Relaxed crystal structures

GaAs (P63mc), relaxed in r2SCAN+rVV10:
{"group": "P6_3mc", "cell": {"a": 3.979, "c": 6.565}, "sites": [["Ga", "2b", "1/3", "2/3", 0], ["As", "2b", "1/3", "2/3", 0.3737]]}

Ga2AsTe (P-3m1), relaxed in r2SCAN+rVV10:
{"group": "P-3m1", "cell": {"a": 4.042, "c": 14.974}, "sites": [["Ga", "2c", 0, 0, 0.0818], ["As", "2d", "1/3", "2/3", 0.1387], ["Ga", "2d", "1/3", "2/3", 0.2982], ["Te", "2d", "2/3", "1/3", 0.382]]}

GaSbO4 (P-421m), relaxed in r2SCAN+rVV10:
{"group": "P-42_1m", "cell": {"a": 4.59, "c": 6.087}, "sites": [["Ga", "2c", 0, 0.5, 0.1188], ["Sb", "2c", 0, 0.5, 0.633], ["O", "4e", 0.3027, 0.8027, 0.1261], ["O", "4e", 0.3072, 0.8072, 0.6224]]}

GaAlAs2 (P3m1), relaxed in r2SCAN+rVV10:
{"group": "P3m1", "cell": {"a": 3.989, "c": 6.568}, "sites": [["Ga", "1b", "1/3", "2/3", 0], ["Al", "1c", "2/3", "1/3", 0.498], ["As", "1b", "1/3", "2/3", 0.3736], ["As", "1c", "2/3", "1/3", 0.8728]]}

GaAl4Sb5 (R3m), relaxed in r2SCAN+rVV10:
{"group": "R3m", "cell": {"a": 4.347, "c": 53.251}, "sites": [["Ga", "3a", 0, 0, 0], ["Al", "3a", 0, 0, 0.2], ["Al", "3a", 0, 0, 0.3997], ["Al", "3a", 0, 0, 0.6002], ["Al", "3a", 0, 0, 0.7999], ["Sb", "3a", 0, 0, 0.0497], ["Sb", "3a", 0, 0, 0.2501], ["Sb", "3a", 0, 0, 0.4498], ["Sb", "3a", 0, 0, 0.6502], ["Sb", "3a", 0, 0, 0.8499]]}

Ga3AlAs4 (P3m1), relaxed in r2SCAN+rVV10:
{"group": "P3m1", "cell": {"a": 3.985, "c": 13.129}, "sites": [["Ga", "1b", "1/3", "2/3", 0], ["Al", "1c", "2/3", "1/3", 0.2494], ["Ga", "1b", "1/3", "2/3", 0.5005], ["Ga", "1c", "2/3", "1/3", 0.7501], ["As", "1b", "1/3", "2/3", 0.1869], ["As", "1c", "2/3", "1/3", 0.4369], ["As", "1b", "1/3", "2/3", 0.6872], ["As", "1c", "2/3", "1/3", 0.9369]]}

GaAs (P63mc), relaxed in r2SCAN+rVV10:
{"group": "P6_3mc", "cell": {"a": 3.986, "c": 13.081}, "sites": [["Ga", "2a", 0, 0, 0], ["Ga", "2b", "1/3", "2/3", 0.2495], ["As", "2a", 0, 0, 0.1866], ["As", "2b", "1/3", "2/3", 0.4373]]}

GaAs (P63mc), relaxed in r2SCAN+rVV10:
{"group": "P6_3mc", "cell": {"a": 3.988, "c": 19.595}, "sites": [["Ga", "2a", 0, 0, 0], ["Ga", "2b", "1/3", "2/3", 0.1671], ["Ga", "2b", "1/3", "2/3", 0.8334], ["As", "2a", 0, 0, 0.1254], ["As", "2b", "1/3", "2/3", 0.2918], ["As", "2b", "1/3", "2/3", 0.958]]}
